Relaxed surfaces of Sc2C (R-3m)

Miller indices refer to the conventional cell with roughly a = 3.3 Å, c = 16.6 Å. A slab's termination, or an adsorbate's site, needn't be the most stable one. Unless it was free, the lattice is the bulk crystal's, which may come from another functional.

A (0001) slab (3 C and 6 Sc atoms, net moment 2 μB), relaxed in r2SCAN:
9
Lattice="3.3333 0 0 -1.6667 2.8867 0 0 0 28.4194" pbc="T T F"
Sc 0 0 7.507
C 0 1.924 8.682
Sc 1.667 0.962 9.944
Sc 0 1.924 12.981
C 1.667 0.962 14.21
Sc 0 0 15.438
Sc 1.667 0.962 18.475
C 0 0 19.737
Sc 0 1.924 20.912

A (1 0 -1 10) slab (8 C and 16 Sc atoms, net moment 1.8 μB), relaxed in r2SCAN:
24
Lattice="3.3333 0 0 0 11.0991 0 0 0 26.1412" pbc="T T F"
Sc 0 6.004 7.58
C 1.667 4.603 8.209
Sc 0 3.231 8.695
Sc 1.667 8.55 8.916
C 0 7.165 9.486
Sc 1.667 5.702 10.162
Sc 0 0.048 10.348
C 1.667 9.695 10.854
Sc 0 8.244 11.517
Sc 1.667 2.539 11.765
C 0 1.074 12.348
Sc 1.667 10.733 12.932
Sc 0 5.045 13.209
C 1.667 3.605 13.793
Sc 0 2.141 14.377
Sc 1.667 7.534 14.625
C 0 6.083 15.287
Sc 1.667 4.631 15.793
Sc 0 10.076 15.98
C 1.667 8.614 16.656
Sc 0 7.228 17.225
Sc 1.667 1.448 17.446
C 0 0.076 17.933
Sc 1.667 9.774 18.562

A (10-17) slab (6 C and 12 Sc atoms, net moment 2.9 μB), relaxed in r2SCAN:
18
Lattice="3.3333 0 0 -1.6667 8.7159 0 0 0 24.7372" pbc="T T F"
Sc 0 7.695 7.543
C 1.667 6.194 7.935
Sc 0 4.765 8.201
Sc 0 1.302 9.292
C 0 8.504 9.616
Sc 1.667 6.972 10.035
Sc 1.667 3.552 11.112
C 0 2.014 11.447
Sc 1.667 0.5 11.795
Sc 0 5.777 12.942
C 1.667 4.264 13.29
Sc 0 2.726 13.625
Sc 1.667 8.021 14.702
C 0 6.49 15.121
Sc 1.667 4.975 15.445
Sc 1.667 1.512 16.536
C 0 0.083 16.802
Sc 0 7.299 17.194

A (10-14) slab (5 C and 10 Sc atoms, net moment 0.6 μB), relaxed in r2SCAN:
15
Lattice="3.3333 0 0 0 6.7389 0 0 0 24.5549" pbc="T T F"
Sc 0 3.533 7.543
C 1.667 4.98 7.665
Sc 0 6.541 7.687
Sc 1.667 5.145 9.896
C 0 6.711 9.908
Sc 1.667 1.551 9.988
Sc 0 0.094 12.195
C 1.667 1.649 12.277
Sc 0 3.203 12.36
Sc 1.667 1.747 14.567
C 0 3.325 14.647
Sc 1.667 4.891 14.658
Sc 0 3.495 16.868
C 1.667 5.057 16.89
Sc 0 6.503 17.011
